Relaxed point defects in NbCuK2Se4 (Fddd)

Each is one defect in a periodic cell, named by the atoms that it adds and removes. Nearby atoms may have rearranged, and its site needn't be the most stable one. Unless it was free, the lattice is the bulk crystal's, which may come from another functional.

One interstitial H atom (Cu6HK12Nb6Se24, charge +1), loosely relaxed in r2SCAN+rVV10:
49
Lattice="-8.4838 6.7318 0 -8.4838 -6.7318 0 0 6.7318 11.9242" pbc="T T T"
K -6.349 4.998 1.094
K -3.632 -1.688 1.284
K -9.103 -1.64 1.266
Se -6.371 -3.811 1.549
Se -6.352 0.402 1.636
Se -9.272 3.125 1.586
Se -3.441 3.114 1.624
Se -12.002 0.202 1.666
Se -9.223 6.89 1.747
Nb -16.27 1.616 2.982
Cu -13.456 1.572 2.984
Nb -10.621 1.696 2.995
Cu -7.782 1.838 2.96
Nb -4.944 1.823 2.995
Cu -2.116 1.683 3.06
H -6.364 5.524 4.106
Se -12.119 3.059 4.345
Se -6.403 3.335 4.281
Se -9.096 -3.658 4.362
Se -9.122 0.387 4.374
Se -3.618 0.438 4.467
Se -6.292 7.006 4.538
K -6.345 -1.617 4.727
K -9.397 5.04 4.804
K -3.346 5.038 4.758
K -7.752 1.713 7.292
K -13.391 1.683 7.413
K -10.606 8.423 7.363
Se -10.59 -0.254 7.59
Se -10.597 3.621 7.604
Se -4.939 3.672 7.556
Se -13.425 6.454 7.618
Se -7.795 6.456 7.619
Se -7.758 10.379 7.576
Cu -3.527 5.064 8.948
Cu -14.837 5.038 8.978
Nb -12.008 5.035 8.976
Cu -9.185 5.026 8.98
Nb -6.356 5.045 8.965
Nb -0.698 5.052 8.951
Se -7.771 -0.277 10.339
Se -13.427 3.603 10.325
Se -7.76 3.615 10.33
Se -10.607 10.379 10.314
Se -10.592 6.425 10.363
Se -4.941 6.443 10.351
K -10.582 1.663 10.638
K -13.398 8.391 10.587
K -7.794 8.408 10.617

One interstitial H atom (Cu6HK12Nb6Se24, charge -1), loosely relaxed in r2SCAN+rVV10:
49
Lattice="-8.4838 6.7318 0 -8.4838 -6.7318 0 0 6.7318 11.9242" pbc="T T T"
K -9.22 -1.704 1.341
K -3.547 -1.744 1.3
H -3.992 0.845 1.257
K -6.277 5.036 1.372
Se -6.374 -3.663 1.622
Se -6.554 0.089 1.576
Se -12.002 0.371 1.577
Se -9.144 3.087 1.629
Se -9.139 6.979 1.731
Se -3.398 3.354 1.816
Nb -4.843 1.475 2.704
Cu -7.724 1.61 2.988
Cu -13.405 1.721 3.004
Nb -10.581 1.712 2.999
Cu -2.063 1.768 3.049
Nb -16.216 1.677 3.067
Se -6.251 3.076 4.153
Se -3.502 0.2 4.268
Se -9.212 0.279 4.39
Se -11.993 3.124 4.376
Se -6.274 7.04 4.429
Se -9.127 -3.648 4.469
K -9.051 4.979 4.639
K -6.36 -1.645 4.651
K -3.556 4.998 4.681
K -7.788 1.693 7.168
K -10.614 8.389 7.225
K -13.414 1.673 7.309
Se -4.962 3.609 7.53
Se -10.616 -0.284 7.606
Se -10.626 3.654 7.56
Se -7.791 6.447 7.574
Se -13.453 6.46 7.597
Se -7.767 10.383 7.618
Cu -9.2 5.032 8.939
Nb -6.385 4.998 8.921
Cu -3.553 5.005 8.929
Nb -12.026 5.041 8.957
Nb -0.72 5.046 8.984
Cu -14.855 5.064 8.998
Se -13.438 3.642 10.347
Se -7.811 3.589 10.286
Se -10.598 6.443 10.321
Se -4.985 6.381 10.317
Se -10.628 10.34 10.32
Se -7.805 -0.284 10.378
K -13.463 8.405 10.635
K -7.774 8.382 10.696
K -10.783 1.65 11.062
